Relaxed structures from a DFT study of atomic Si adsorbed on Al/Co-terminated CoAl(110)

They can include metastable forms and reference structures, such as a clean host or a free molecule. Learned potentials proposed many of the starting structures, and made any amorphous part.

A slab (Al32Co32Si), relaxed in rev-vdW-DF2 with the first 32 atoms held:
65
Lattice="9.8332 0 0 -3.2777 9.2708 0 0 0 22.5" pbc="T T F"
Al 0 0 6
Co 2.458 0 6
Al 4.917 0 6
Co 7.375 0 6
Co -0.819 2.318 6
Al 1.639 2.318 6
Co 4.097 2.318 6
Al 6.555 2.318 6
Al -1.639 4.635 6
Co 0.819 4.635 6
Al 3.278 4.635 6
Co 5.736 4.635 6
Co -2.458 6.953 6
Al 0 6.953 6
Co 2.458 6.953 6
Al 4.917 6.953 6
Co 0.819 1.159 8.007
Al 3.278 1.159 8.007
Co 5.736 1.159 8.007
Al 8.194 1.159 8.007
Al 0 3.477 8.007
Co 2.458 3.477 8.007
Al 4.917 3.477 8.007
Co 7.375 3.477 8.007
Co -0.819 5.794 8.007
Al 1.639 5.794 8.007
Co 4.097 5.794 8.007
Al 6.555 5.794 8.007
Al -1.639 8.112 8.007
Co 0.819 8.112 8.007
Al 3.278 8.112 8.007
Co 5.736 8.112 8.007
Co 2.464 0 9.997
Co 7.361 0.006 10.008
Al 1.639 2.318 10.008
Co 4.107 2.307 10.008
Al 6.555 2.318 10.031
Co 9.004 2.329 10.008
Al -1.632 4.646 10.012
Co 0.814 4.635 9.997
Al 3.269 4.641 10.013
Co 5.75 4.63 10.008
Co -2.457 6.948 9.997
Al 0 6.953 10.026
Co 2.457 6.958 9.997
Al 4.916 6.953 10.008
Al -3.269 9.265 10.013
Al 1.632 9.261 10.012
Co 0.846 1.162 11.932
Co 2.432 3.473 11.932
Co 4.091 5.821 11.932
Co 5.742 8.086 11.932
Co 5.74 1.164 12.029
Co 7.371 3.471 12.029
Co -0.829 5.781 11.951
Co 0.828 8.125 11.951
Al 8.269 1.106 12.064
Al 4.842 3.53 12.064
Al 1.637 5.796 12.143
Al -1.637 8.111 12.143
Al 3.273 1.167 12.16
Al 0.004 3.469 12.16
Al 6.546 5.796 12.16
Al 3.287 8.111 12.16
Si 6.556 2.318 13.715

A slab (Al32Co32Si), relaxed in rev-vdW-DF2 with the first 32 atoms held:
65
Lattice="9.8332 0 0 -3.2777 9.2708 0 0 0 22.5" pbc="T T F"
Al 0 0 6
Co 2.458 0 6
Al 4.917 0 6
Co 7.375 0 6
Co -0.819 2.318 6
Al 1.639 2.318 6
Co 4.097 2.318 6
Al 6.555 2.318 6
Al -1.639 4.635 6
Co 0.819 4.635 6
Al 3.278 4.635 6
Co 5.736 4.635 6
Co -2.458 6.953 6
Al 0 6.953 6
Co 2.458 6.953 6
Al 4.917 6.953 6
Co 0.819 1.159 8.007
Al 3.278 1.159 8.007
Co 5.736 1.159 8.007
Al 8.194 1.159 8.007
Al 0 3.477 8.007
Co 2.458 3.477 8.007
Al 4.917 3.477 8.007
Co 7.375 3.477 8.007
Co -0.819 5.794 8.007
Al 1.639 5.794 8.007
Co 4.097 5.794 8.007
Al 6.555 5.794 8.007
Al -1.639 8.112 8.007
Co 0.819 8.112 8.007
Al 3.278 8.112 8.007
Co 5.736 8.112 8.007
Co 2.443 0.006 10.007
Co 7.379 0 9.997
Co -0.81 2.306 10.008
Al 1.638 2.318 10.03
Co 4.085 2.329 10.008
Al 6.554 2.318 10.008
Co 0.832 4.63 10.007
Al 3.284 4.646 10.012
Co 5.729 4.635 9.997
Al 8.184 4.641 10.013
Co 2.459 6.948 9.997
Co -2.461 6.959 9.997
Al -0.001 6.953 10.008
Al 4.916 6.953 10.026
Al 1.646 9.265 10.012
Al 6.547 9.261 10.011
Co 5.76 1.162 11.93
Co 7.345 3.473 11.931
Co -0.827 5.82 11.931
Co 0.823 8.086 11.93
Co 5.744 8.126 11.948
Co 0.821 1.164 12.027
Co 2.451 3.471 12.028
Co 4.085 5.781 11.951
Al 3.351 1.106 12.063
Al -0.078 3.53 12.063
Al 6.551 5.796 12.142
Al 3.278 8.11 12.143
Al 8.188 1.167 12.159
Al 4.918 3.469 12.159
Al 1.627 5.796 12.159
Al -1.631 8.111 12.159
Si 1.637 2.316 13.715
